Relaxed structures from a DFT study of CCC adsorbed on Si-terminated tetragonal WSi2(112)

They can include metastable forms and reference structures, such as a clean host or a free molecule. Learned potentials proposed many of the starting structures, and made any amorphous part.

A slab (C3Si60W24), relaxed in rev-vdW-DF2 with the first 48 atoms held:
87
Lattice="12.8777 0 0 -3.2607 9.6582 0 0 0 22.5" pbc="T T F"
Si 3.079 3.092 6
Si 9.518 3.092 6
Si -0.154 6.311 6
Si 6.285 6.311 6
Si 3.051 9.531 6
Si 9.49 9.531 6
Si 5.51 2.3 6.67
Si 11.949 2.3 6.67
Si 2.276 5.519 6.67
Si 8.715 5.519 6.67
Si -0.957 8.739 6.67
Si 5.482 8.739 6.67
W 1.479 1.485 7.322
W 7.918 1.485 7.322
W 4.685 4.705 7.322
W 11.124 4.705 7.322
W 1.451 7.924 7.322
W 7.89 7.924 7.322
Si 3.887 0.671 7.973
Si 10.326 0.671 7.973
Si 0.654 3.89 7.973
Si 7.093 3.89 7.973
Si 3.86 7.109 7.973
Si 10.299 7.109 7.973
Si 3.085 3.098 8.643
Si 9.524 3.098 8.643
Si -0.148 6.317 8.643
Si 6.29 6.317 8.643
Si 3.057 9.537 8.643
Si 9.496 9.537 8.643
W 5.493 2.283 9.294
W 11.932 2.283 9.294
W 2.26 5.503 9.294
W 8.699 5.503 9.294
W -0.973 8.722 9.294
W 5.465 8.722 9.294
Si 1.462 1.468 9.946
Si 7.901 1.468 9.946
Si 4.668 4.688 9.946
Si 11.107 4.688 9.946
Si 1.435 7.907 9.946
Si 7.874 7.907 9.946
Si 3.893 0.676 10.616
Si 10.332 0.676 10.616
Si 0.66 3.896 10.616
Si 7.099 3.896 10.616
Si 3.866 7.115 10.616
Si 10.304 7.115 10.616
W 3.089 3.089 11.287
W 9.505 3.096 11.304
W -0.158 6.311 11.281
W 6.284 6.309 11.293
W 3.046 9.525 11.268
W 9.484 9.532 11.279
Si 5.528 2.273 11.871
Si 11.941 2.304 11.889
Si 2.283 5.51 11.882
Si 8.7 5.507 11.922
Si -0.962 8.73 11.87
Si 5.462 8.75 11.886
Si 1.461 1.464 12.691
Si 4.665 4.712 12.729
Si 11.106 4.71 12.745
Si 1.432 7.911 12.74
Si 7.862 7.939 12.653
Si 7.883 1.477 12.803
W 3.91 0.674 13.173
W 10.364 0.684 13.18
W 0.685 3.931 13.165
W 7.083 3.921 13.245
W 3.911 7.135 13.192
W 10.318 7.158 13.179
Si 9.759 3.019 13.928
Si 2.931 3.127 13.887
Si -0.217 6.314 13.896
Si 6.279 6.313 13.919
Si 9.461 9.521 13.896
Si 3.03 9.561 13.885
Si -0.734 2.253 14.427
Si 5.096 2.516 14.367
Si 2.13 5.805 14.392
Si -0.981 8.87 14.363
Si 5.446 8.857 14.405
Si 8.629 5.925 14.525
C 8.648 4.087 15
C 6.308 3.124 15.526
C 7.502 3.545 15.509

A slab (C3Si60W24), relaxed in rev-vdW-DF2 with the first 48 atoms held:
87
Lattice="12.8777 0 0 -3.2607 9.6582 0 0 0 22.5" pbc="T T F"
Si 3.079 3.092 6
Si 9.518 3.092 6
Si -0.154 6.311 6
Si 6.285 6.311 6
Si 3.051 9.531 6
Si 9.49 9.531 6
Si 5.51 2.3 6.67
Si 11.949 2.3 6.67
Si 2.276 5.519 6.67
Si 8.715 5.519 6.67
Si -0.957 8.739 6.67
Si 5.482 8.739 6.67
W 1.479 1.485 7.322
W 7.918 1.485 7.322
W 4.685 4.705 7.322
W 11.124 4.705 7.322
W 1.451 7.924 7.322
W 7.89 7.924 7.322
Si 3.887 0.671 7.973
Si 10.326 0.671 7.973
Si 0.654 3.89 7.973
Si 7.093 3.89 7.973
Si 3.86 7.109 7.973
Si 10.299 7.109 7.973
Si 3.085 3.098 8.643
Si 9.524 3.098 8.643
Si -0.148 6.317 8.643
Si 6.29 6.317 8.643
Si 3.057 9.537 8.643
Si 9.496 9.537 8.643
W 5.493 2.283 9.294
W 11.932 2.283 9.294
W 2.26 5.503 9.294
W 8.699 5.503 9.294
W -0.973 8.722 9.294
W 5.465 8.722 9.294
Si 1.462 1.468 9.946
Si 7.901 1.468 9.946
Si 4.668 4.688 9.946
Si 11.107 4.688 9.946
Si 1.435 7.907 9.946
Si 7.874 7.907 9.946
Si 3.893 0.676 10.616
Si 10.332 0.676 10.616
Si 0.66 3.896 10.616
Si 7.099 3.896 10.616
Si 3.866 7.115 10.616
Si 10.304 7.115 10.616
W 3.099 3.096 11.31
W 9.523 3.084 11.279
W -0.168 6.317 11.28
W 6.273 6.31 11.277
W 9.5 9.525 11.278
W 3.041 9.55 11.283
Si 5.529 2.305 11.899
Si 11.945 2.302 11.887
Si 2.267 5.513 11.873
Si 8.733 5.534 11.92
Si -0.965 8.74 11.887
Si 5.474 8.735 11.884
Si 1.471 1.466 12.735
Si 7.898 1.489 12.694
Si 4.661 4.717 12.733
Si 11.079 4.638 12.817
Si 1.394 7.923 12.756
Si 7.84 7.866 12.801
W 10.37 0.653 13.13
W 7.182 3.981 13.117
W 3.817 7.167 13.144
W 3.923 0.709 13.213
W 0.704 3.922 13.182
W 10.304 7.114 13.238
Si 3.063 3.098 13.923
Si -0.22 6.289 13.889
Si 9.459 9.5 13.886
Si 3.026 9.564 13.903
Si 9.673 2.853 14.011
Si 6.038 6.546 13.987
Si 12.095 2.26 14.405
Si 2.15 5.749 14.366
Si -0.924 8.812 14.375
Si 5.375 8.964 14.412
Si 5.505 2.741 14.509
Si 8.75 5.546 14.672
C 8.428 3.666 15.026
C 6.877 5.313 14.979
C 6.973 3.862 15.28
